Relaxed structures: SrZnBiSb

One point defect at a time was put into SrZnBiSb: Zn vacancy; Sr vacancy; Sb-on-Bi antisite. The perfect cell has 32 atoms. Its lattice was held, and the atoms relaxed.

SrZnBiSb (C2/m), relaxed in r2SCAN:
{"group": "C2/m", "cell": {"a": 6.379, "b": 6.379, "c": 11.866, "beta": 105.59}, "sites": [["Bi", "4e", 0.25, 0.25, 0], ["Sb", "4i", 0.1789, 0.5, 0.3587], ["Sr", "4i", 0.1201, 0, 0.2415], ["Zn", "4h", 0, 0.2495, 0.5]]}

SrZnBiSb (C2/m), relaxed in PBEsol:
{"group": "C2/m", "cell": {"a": 6.335, "b": 6.335, "c": 11.467, "beta": 106.04}, "sites": [["Bi", "4e", 0.25, 0.25, 0], ["Sb", "4i", 0.176, 0.5, 0.3525], ["Sr", "4i", 0.1236, 0, 0.2476], ["Zn", "4h", 0, 0.2497, 0.5]]}

A neutral Zn vacancy in SrZnBiSb (C2/m), 32-atom cell, relaxed in r2SCAN:
{"group": "C2", "cell": {"a": 12.757, "b": 12.757, "c": 11.866, "beta": 105.59}, "sites": [["Bi", "4c", 0.1243, 0.1252, 0.9975], ["Bi", "4c", 0.1249, 0.625, 0.0011], ["Bi", "4c", 0.125, 0.3753, 0.9996], ["Bi", "4c", 0.1253, 0.8749, 0.9997], ["Sb", "4c", 0.0887, 0.2503, 0.3561], ["Sb", "4c", 0.0914, 0.749, 0.3635], ["Sb", "4c", 0.1602, 0.0008, 0.6361], ["Sb", "4c", 0.161, 0.4998, 0.6444], ["Sr", "4c", 0.0621, 0.4991, 0.2519], ["Sr", "4c", 0.0641, 0.0016, 0.2495], ["Sr", "4c", 0.186, 0.2509, 0.7476], ["Sr", "4c", 0.1894, 0.7483, 0.751], ["Zn", "2b", 0, 0.1381, 0.5], ["Zn", "2b", 0, 0.6115, 0.5], ["Zn", "2b", 0, 0.8748, 0.5], ["Zn", "4c", 0.2368, 0.375, 0.5002], ["Zn", "4c", 0.2476, 0.1251, 0.4894]]}

A neutral Zn vacancy in SrZnBiSb (C2/m), 32-atom cell, relaxed in PBEsol:
{"group": "C2", "cell": {"a": 12.669, "b": 12.669, "c": 11.467, "beta": 106.04}, "sites": [["Bi", "4c", 0.1243, 0.1253, 0.9968], ["Bi", "4c", 0.1246, 0.3753, 0.9993], ["Bi", "4c", 0.1251, 0.875, 0.9997], ["Bi", "4c", 0.1252, 0.625, 0.0017], ["Sb", "4c", 0.0871, 0.2505, 0.3525], ["Sb", "4c", 0.089, 0.7493, 0.3572], ["Sb", "4c", 0.1619, 0.0004, 0.6425], ["Sb", "4c", 0.162, 0.4995, 0.6479], ["Sr", "4c", 0.0628, 0.499, 0.2554], ["Sr", "4c", 0.065, 0.0017, 0.2525], ["Sr", "4c", 0.1851, 0.251, 0.744], ["Sr", "4c", 0.189, 0.7482, 0.7482], ["Zn", "2b", 0, 0.135, 0.5], ["Zn", "2b", 0, 0.6142, 0.5], ["Zn", "2b", 0, 0.8751, 0.5], ["Zn", "4c", 0.2397, 0.3747, 0.5001], ["Zn", "4c", 0.2479, 0.1253, 0.4907]]}

A neutral Sr vacancy in SrZnBiSb (C2/m), 32-atom cell, relaxed in r2SCAN:
31
Lattice="-9.0207 0 0 0 9.0207 0 2.2552 2.2552 -11.4297" pbc="T T T"
Bi -2.326 4.547 -11.354
Bi -4.473 6.695 -11.354
Bi 0.02 6.703 -11.353
Bi -2.318 9.04 -11.353
Sr -6.758 2.262 -8.713
Sr -2.248 2.256 -8.59
Sr -6.765 6.773 -8.59
Sb -4.526 4.495 -7.333
Sb 0.023 4.496 -7.328
Sb -4.524 9.044 -7.328
Sb 0.024 9.044 -7.323
Zn -2.254 4.548 -5.8
Zn -4.473 6.767 -5.8
Zn -0.024 6.768 -5.795
Zn -2.252 8.997 -5.795
Zn -4.623 2.265 -5.691
Zn 0.128 2.264 -5.69
Zn -6.755 4.398 -5.691
Zn -6.757 9.149 -5.69
Sb -2.25 2.265 -4.161
Sb -6.755 6.771 -4.161
Sb -2.252 6.769 -4.129
Sb -6.755 2.266 -3.888
Sr -4.485 4.535 -2.776
Sr -0.014 4.537 -2.818
Sr -4.484 9.007 -2.818
Sr -0.015 9.006 -2.817
Bi -0.06 2.335 -0.042
Bi -0.071 6.755 -0.025
Bi -6.686 8.961 -0.042
Bi -2.266 8.95 -0.025

A neutral Sr vacancy in SrZnBiSb (C2/m), 32-atom cell, relaxed in PBEsol:
31
Lattice="-8.9587 0 0 0 8.9587 0 2.2397 2.2397 -11.0205" pbc="T T T"
Bi -2.255 4.513 -10.922
Bi -4.445 6.704 -10.922
Bi -0.014 6.703 -10.932
Bi -2.255 8.945 -10.932
Sr -6.722 2.237 -8.335
Sr -2.241 2.233 -8.211
Sr -6.726 6.718 -8.211
Sb -4.485 4.474 -7.153
Sb -0.009 4.475 -7.141
Sb -4.484 8.949 -7.141
Sb -0.008 8.951 -7.125
Zn -2.249 4.537 -5.585
Zn -4.422 6.709 -5.585
Zn -0.05 6.709 -5.576
Zn -2.249 8.909 -5.576
Zn -4.6 2.243 -5.506
Zn 0.129 2.245 -5.498
Zn -6.716 4.359 -5.506
Zn -6.714 9.088 -5.498
Sb -2.235 2.251 -3.975
Sb -6.708 6.724 -3.975
Sb -2.238 6.721 -3.878
Sb -6.702 2.256 -3.68
Sr -0.012 4.499 -2.767
Sr -4.459 8.947 -2.767
Sr -0.011 8.947 -2.788
Sr -4.458 4.5 -2.737
Bi -0.016 2.28 -0.034
Bi -0.014 6.7 -0.024
Bi -6.678 8.942 -0.034
Bi -2.259 8.945 -0.024

A neutral Sb-on-Bi antisite in SrZnBiSb (C2/m), 32-atom cell, relaxed in r2SCAN:
32
Lattice="-9.0207 0 0 0 9.0207 0 2.2552 2.2552 -11.4297" pbc="T T T"
Bi -4.529 6.788 -11.428
Bi 0.018 6.788 -11.428
Sr -6.762 2.233 -8.694
Sr -2.252 2.26 -8.68
Sr -6.762 6.794 -8.691
Sr -2.252 6.766 -8.676
Sb -4.513 4.509 -7.337
Sb 0.007 4.511 -7.34
Sb -4.506 9.026 -7.324
Sb 0 9.024 -7.327
Zn -4.514 2.263 -5.706
Zn 0 2.263 -5.712
Zn -6.765 4.503 -5.718
Zn -2.251 4.503 -5.724
Zn -4.514 6.762 -5.722
Zn 0 6.762 -5.719
Zn -6.766 9.024 -5.711
Zn -2.251 9.024 -5.708
Sb -6.773 2.255 -4.09
Sb -2.252 2.257 -4.093
Sb -6.765 6.762 -4.102
Sb -2.26 6.76 -4.105
Sr -4.513 4.505 -2.75
Sr -4.513 9.02 -2.753
Sr -0.003 4.533 -2.735
Sr -0.003 8.992 -2.738
Bi -4.51 2.255 0
Bi 0 2.255 0
Bi -4.51 6.766 0
Sb 0 6.766 0
Bi -6.784 8.998 -0.002
Bi -2.237 8.998 -0.002

A neutral Sb-on-Bi antisite in SrZnBiSb (C2/m), 32-atom cell, relaxed in PBEsol:
32
Lattice="-8.9587 0 0 0 8.9587 0 2.2397 2.2397 -11.0205" pbc="T T T"
Bi -4.498 6.742 -11.016
Bi 0.019 6.742 -11.014
Sr -6.717 2.213 -8.312
Sr -2.239 2.24 -8.298
Sr -6.717 6.747 -8.303
Sr -2.24 6.72 -8.289
Sb 0.007 4.476 -7.151
Sb -4.485 4.474 -7.146
Sb -4.475 8.964 -7.12
Sb -0.002 8.962 -7.125
Zn -4.484 2.251 -5.498
Zn 0.002 2.251 -5.505
Zn -6.721 4.468 -5.516
Zn -2.235 4.468 -5.523
Zn -4.484 6.71 -5.52
Zn 0.002 6.71 -5.518
Zn -6.721 8.968 -5.502
Zn -2.235 8.968 -5.5
Sb -6.726 2.243 -3.869
Sb -2.234 2.245 -3.875
Sb -6.717 6.715 -3.895
Sb -2.244 6.713 -3.901
Sr -4.48 4.479 -2.723
Sr -0.002 4.506 -2.708
Sr -0.002 8.931 -2.717
Sr -4.479 8.958 -2.732
Bi -4.479 2.24 0
Bi 0 2.24 0
Bi -4.479 6.719 0
Sb 0 6.719 0
Bi -6.738 8.936 -0.006
Bi -2.221 8.936 -0.005
